Relaxed crystal structures

Ag2HgSiTe4 (I-42m), relaxed in r2SCAN+rVV10:
{"group": "I-42m", "cell": {"a": 6.278, "c": 12.58}, "sites": [["Ag", "4d", 0, 0.5, 0.25], ["Hg", "2a", 0, 0, 0], ["Si", "2b", 0, 0, 0.5], ["Te", "8i", 0.2271, 0.2271, 0.378]]}
